Relaxed structures: P-3m1 MgI2(0001) on P-3m1 CaMg2N2(0001)

3 cells of MgI2(0001) on 4 of CaMg2N2(0001), with [01-10] along [11-20]; the film is strained by −2.1% and −2.1% in the plane and +1.3% along its normal. The learned potential PET-MAD placed the film on the substrate, for up to three pairs of terminations. DFT then relaxed up to 6 Å on each side of the interface, with the rest of the substrate held and the rest of the film rigid, and the same atoms of each slab alone.

The interface (12 Ca, 18 I, 33 Mg and 24 N atoms), relaxed in r2SCAN+rVV10:
87
Lattice="7.0463 0 0 -3.5231 6.1023 0 0 0 50.4" pbc="T T F"
Mg 1.762 1.019 6.845
Mg 5.285 1.019 6.845
Mg 0 4.07 6.845
Mg 3.523 4.07 6.845
N 0.001 2.035 7.436
N 3.524 2.035 7.436
N -1.761 5.086 7.436
N 1.762 5.086 7.436
Ca 0.007 0.004 9.038
Ca 3.53 0.004 9.038
Ca -1.755 3.055 9.038
Ca 1.768 3.055 9.038
N 1.763 1.017 10.664
N 5.286 1.017 10.664
N 0.001 4.068 10.664
N 3.524 4.068 10.664
Mg 0.001 2.034 11.209
Mg 3.524 2.034 11.209
Mg -1.761 5.085 11.209
Mg 1.762 5.085 11.209
Mg 1.762 1.017 12.898
Mg 5.285 1.017 12.898
Mg 0 4.068 12.898
Mg 3.523 4.068 12.898
N 0 2.034 13.456
N 3.523 2.034 13.456
N -1.762 5.085 13.456
N 1.762 5.085 13.456
Ca 0 0 15.073
Ca 3.523 0 15.073
Ca -1.762 3.051 15.073
Ca 1.762 3.051 15.073
N 1.762 1.017 16.69
N 5.285 1.017 16.69
N 0 4.068 16.69
N 3.523 4.068 16.69
Mg 0 2.034 17.248
Mg 3.523 2.034 17.248
Mg -1.762 5.085 17.248
Mg 1.762 5.085 17.248
Mg 1.762 1.017 18.942
Mg 5.285 1.017 18.939
Mg 0 4.068 18.939
Mg 3.523 4.068 18.939
N -0.001 2.035 19.498
N 3.524 2.035 19.498
N -1.762 5.084 19.498
N 1.762 5.085 19.498
Ca 0 0 21.108
Ca 3.524 0 21.108
Ca -1.761 3.051 21.102
Ca 1.762 3.052 21.107
N 1.76 1.019 22.675
N 5.284 1.016 22.696
N 0 4.07 22.696
N 3.526 4.067 22.697
Mg -0.001 2.035 23.28
Mg 3.523 2.033 23.281
Mg -1.761 5.086 23.282
Mg 1.762 5.085 23.296
I 2.014 0.815 26.538
I -1.511 2.859 26.528
I 2.007 4.892 26.552
Mg -0.338 0.832 28.245
Mg 3.193 2.843 28.244
Mg -0.346 4.892 28.247
I 4.363 0.822 29.944
I 0.839 2.857 29.934
I -2.693 4.887 29.934
I 2.014 0.818 33.488
I -1.509 2.853 33.488
I 2.014 4.887 33.488
Mg -0.335 0.82 35.182
Mg 3.189 2.854 35.182
Mg -0.335 4.888 35.182
I 4.363 0.819 36.876
I 0.84 2.853 36.876
I -2.683 4.887 36.876
I 2.011 0.813 40.403
I -1.512 2.847 40.403
I 2.011 4.881 40.403
Mg -0.338 0.813 42.09
Mg 3.185 2.847 42.09
Mg -0.338 4.881 42.09
I 4.361 0.813 43.774
I 0.838 2.847 43.774
I -2.686 4.881 43.774

The strained slab of P-3m1 MgI2(0001) alone (18 I and 9 Mg atoms), relaxed in r2SCAN+rVV10:
27
Lattice="7.0463 0 0 -3.5231 6.1023 0 0 0 30.24" pbc="T T F"
I 2.024 0.812 6.528
I -1.499 2.846 6.527
I 2.024 4.881 6.527
Mg -0.324 0.814 8.214
Mg 3.199 2.848 8.214
Mg -0.324 4.881 8.214
I 4.373 0.812 9.903
I 0.85 2.846 9.904
I -2.673 4.881 9.904
I 2.026 0.815 13.427
I -1.497 2.849 13.427
I 2.026 4.883 13.427
Mg -0.323 0.816 15.121
Mg 3.2 2.85 15.121
Mg -0.323 4.884 15.121
I 4.375 0.815 16.815
I 0.852 2.849 16.815
I -2.671 4.883 16.815
I 2.023 0.81 20.342
I -1.5 2.844 20.342
I 2.023 4.878 20.342
Mg -0.326 0.81 22.029
Mg 3.197 2.844 22.029
Mg -0.326 4.878 22.029
I 4.373 0.809 23.713
I 0.85 2.844 23.713
I -2.674 4.878 23.713
